Relaxed crystal structures

CaICl (Pnma), relaxed in r2SCAN+rVV10:
{"group": "Pnma", "cell": {"a": 7.968, "b": 4.376, "c": 9.635}, "sites": [["Ca", "4c", 0.2041, 0.25, 0.1171], ["I", "4c", 0.4812, 0.25, 0.8287], ["Cl", "4c", 0.3545, 0.25, 0.4441]]}

RbCuTe (Pnma), relaxed in r2SCAN+rVV10:
{"group": "Pnma", "cell": {"a": 8.19, "b": 4.371, "c": 11.244}, "sites": [["Rb", "4c", 0.0354, 0.25, 0.6819], ["Cu", "4c", 0.0725, 0.25, 0.9849], ["Te", "4c", 0.7866, 0.25, 0.084]]}

RbAgTe (Pnma), relaxed in r2SCAN+rVV10:
{"group": "Pnma", "cell": {"a": 8.585, "b": 4.741, "c": 10.372}, "sites": [["Rb", "4c", 0.0169, 0.25, 0.6872], ["Ag", "4c", 0.0953, 0.25, 1.0094], ["Te", "4c", 0.7762, 0.25, 0.0896]]}

KAgTe (Cmcm), relaxed in r2SCAN+rVV10:
{"group": "Cmcm", "cell": {"a": 6.829, "b": 8.602, "c": 6.819}, "sites": [["K", "4c", 0, 0.3562, 0.25], ["Ag", "4a", 0, 0, 0], ["Te", "4c", 0, 0.7649, 0.25]]}

SnI2 (Pnma), relaxed in r2SCAN+rVV10:
{"group": "Pnma", "cell": {"a": 9.382, "b": 4.406, "c": 11.216}, "sites": [["Sn", "4c", 0.1131, 0.25, 0.167], ["I", "4c", 0.516, 0.25, 0.8255], ["I", "4c", 0.3303, 0.25, 0.4503]]}

RbAuTe (Cmcm), relaxed in r2SCAN+rVV10:
{"group": "Cmcm", "cell": {"a": 5.194, "b": 15.955, "c": 5.644}, "sites": [["Rb", "4c", 0, 0.3671, 0.25], ["Au", "4a", 0, 0, 0], ["Te", "4c", 0, 0.1388, 0.25]]}

GeI2 (Pnma), relaxed in r2SCAN+rVV10:
{"group": "Pnma", "cell": {"a": 14.741, "b": 4.227, "c": 6.956}, "sites": [["Ge", "4c", 0.1212, 0.25, 0.9763], ["I", "4c", 0.7979, 0.25, 0.2603], ["I", "4c", 0.9593, 0.25, 0.753]]}

GeIBr (Pnma), relaxed in r2SCAN:
{"group": "Pnma", "cell": {"a": 15.289, "b": 4.172, "c": 6.972}, "sites": [["Ge", "4c", 0.1126, 0.25, 0.9567], ["I", "4c", 0.8123, 0.25, 0.2758], ["Br", "4c", 0.9701, 0.25, 0.776]]}

GeIBr (Pnma), relaxed in r2SCAN:
{"group": "Pnma", "cell": {"a": 14.218, "b": 4.141, "c": 7.034}, "sites": [["Ge", "4c", 0.1268, 0.25, 0.9663], ["Br", "4c", 0.7986, 0.25, 0.2422], ["I", "4c", 0.959, 0.25, 0.7554]]}

GeIBr (Pnma), relaxed in r2SCAN+rVV10:
{"group": "Pnma", "cell": {"a": 14.005, "b": 4.113, "c": 6.749}, "sites": [["Ge", "4c", 0.1289, 0.25, 0.9771], ["Br", "4c", 0.7955, 0.25, 0.2494], ["I", "4c", 0.9564, 0.25, 0.7459]]}

GeICl (Pnma), relaxed in r2SCAN:
{"group": "Pnma", "cell": {"a": 13.679, "b": 4.068, "c": 6.965}, "sites": [["Ge", "4c", 0.1318, 0.25, 0.9576], ["Cl", "4c", 0.8023, 0.25, 0.24], ["I", "4c", 0.9554, 0.25, 0.7544]]}
